Relaxed structures: Fm-3m Rh2P(110) on P-43m Cu3NbS4(110)

2 cells of Rh2P(110) on 1 of Cu3NbS4(110), with [001] along [001]; the film is strained by −0.9% and −0.9% in the plane and +1.0% along its normal. The learned potential PET-MAD placed the film on the substrate, for up to three pairs of terminations. DFT then relaxed up to 6 Å on each side of the interface, with the rest of the substrate held and the rest of the film rigid, and the same atoms of each slab alone.

The interface (15 Cu, 5 Nb, 12 P, 24 Rh and 20 S atoms), relaxed in r2SCAN+rVV10:
76
Lattice="5.4478 0 0 0 7.7043 0 0 0 44.8" pbc="T T F"
S 4.175 4.192 7.066
Cu 2.966 5.982 7.506
Nb 2.737 3.847 8.888
S 1.358 2.036 8.956
Cu 0.012 3.936 8.991
S 1.399 5.806 9.063
S 4.035 3.815 10.808
S 4.059 0.001 10.926
Cu 2.665 1.929 10.859
Cu 2.767 5.737 10.915
Cu 0 0 12.808
Nb 2.724 0 12.808
S 1.389 1.887 12.808
S 1.389 5.817 12.808
S 4.059 0 14.696
Cu 2.724 1.926 14.734
Cu 2.724 5.778 14.734
S 4.059 3.852 14.773
S 1.389 1.965 16.66
Cu 0 3.852 16.66
Nb 2.724 3.852 16.66
S 1.389 5.74 16.66
S 4.059 3.852 18.548
S 4.059 0 18.625
Cu 2.724 1.926 18.586
Cu 2.724 5.778 18.586
Cu 0 0 20.512
Nb 2.724 0 20.512
S 1.389 1.887 20.512
S 1.389 5.817 20.512
S 4.063 0.003 22.396
Cu 2.693 1.944 22.447
S 4.043 3.834 22.433
Cu 2.762 5.74 22.402
Cu 0.098 3.893 24.13
S 1.416 2.031 24.346
S 1.438 5.783 24.272
Nb 2.788 3.873 24.412
S 4.289 4.303 26.136
Cu 2.658 5.971 26.197
Rh 0.005 0.079 28.04
Rh 0.083 3.892 28.032
Rh 2.788 3.893 27.959
Rh 2.739 0.078 28.07
P 1.401 1.97 28.106
P 1.39 5.881 28.109
P 4.128 0.081 29.972
Rh 0.055 1.999 30.016
Rh 2.783 2.035 29.997
P 4.145 3.924 29.966
Rh 2.769 5.828 29.989
Rh 0.034 5.853 30.007
Rh 2.77 0.073 31.935
Rh 0.037 0.075 31.96
P 1.415 2.002 31.958
Rh 0.043 3.927 31.951
Rh 2.776 3.936 31.958
P 1.405 5.852 31.954
P 4.128 0.078 33.909
Rh 0.046 2.002 33.915
Rh 2.761 2.002 33.915
P 4.128 3.93 33.909
Rh 0.046 5.854 33.915
Rh 2.761 5.854 33.915
Rh 0.044 0.075 35.843
Rh 2.764 0.075 35.843
Rh 0.044 3.927 35.843
Rh 2.764 3.927 35.843
P 1.405 2.003 35.884
P 1.405 5.855 35.884
P 4.127 0.075 37.748
P 4.127 3.927 37.748
Rh 0.05 2.001 37.776
Rh 2.76 2 37.775
Rh 0.05 5.854 37.776
Rh 2.76 5.852 37.775

The strained slab of Fm-3m Rh2P(110) alone (12 P and 24 Rh atoms), relaxed in r2SCAN+rVV10:
36
Lattice="5.4478 0 0 0 7.7043 0 0 0 23.04" pbc="T T F"
Rh 0.034 0.093 6.65
Rh 2.786 0.094 6.65
P 1.41 2.019 6.669
Rh 0.034 3.945 6.65
Rh 2.786 3.946 6.65
P 1.41 5.872 6.669
P 4.133 0.094 8.563
Rh 0.049 2.019 8.588
Rh 2.771 2.02 8.588
P 4.133 3.946 8.563
Rh 0.049 5.872 8.588
Rh 2.771 5.872 8.588
Rh 0.04 0.094 10.536
Rh 2.778 0.094 10.537
P 1.409 2.02 10.537
Rh 0.041 3.946 10.537
Rh 2.778 3.946 10.537
P 1.409 5.872 10.537
P 4.133 0.096 12.49
Rh 0.052 2.02 12.496
Rh 2.767 2.02 12.496
P 4.133 3.948 12.49
Rh 0.052 5.872 12.496
Rh 2.767 5.872 12.496
Rh 0.049 0.093 14.424
Rh 2.769 0.093 14.425
Rh 0.049 3.945 14.424
Rh 2.769 3.945 14.425
P 1.41 2.021 14.465
P 1.41 5.873 14.465
P 4.133 0.093 16.329
P 4.133 3.945 16.329
Rh 0.055 2.02 16.357
Rh 2.765 2.018 16.357
Rh 0.055 5.872 16.357
Rh 2.765 5.87 16.357
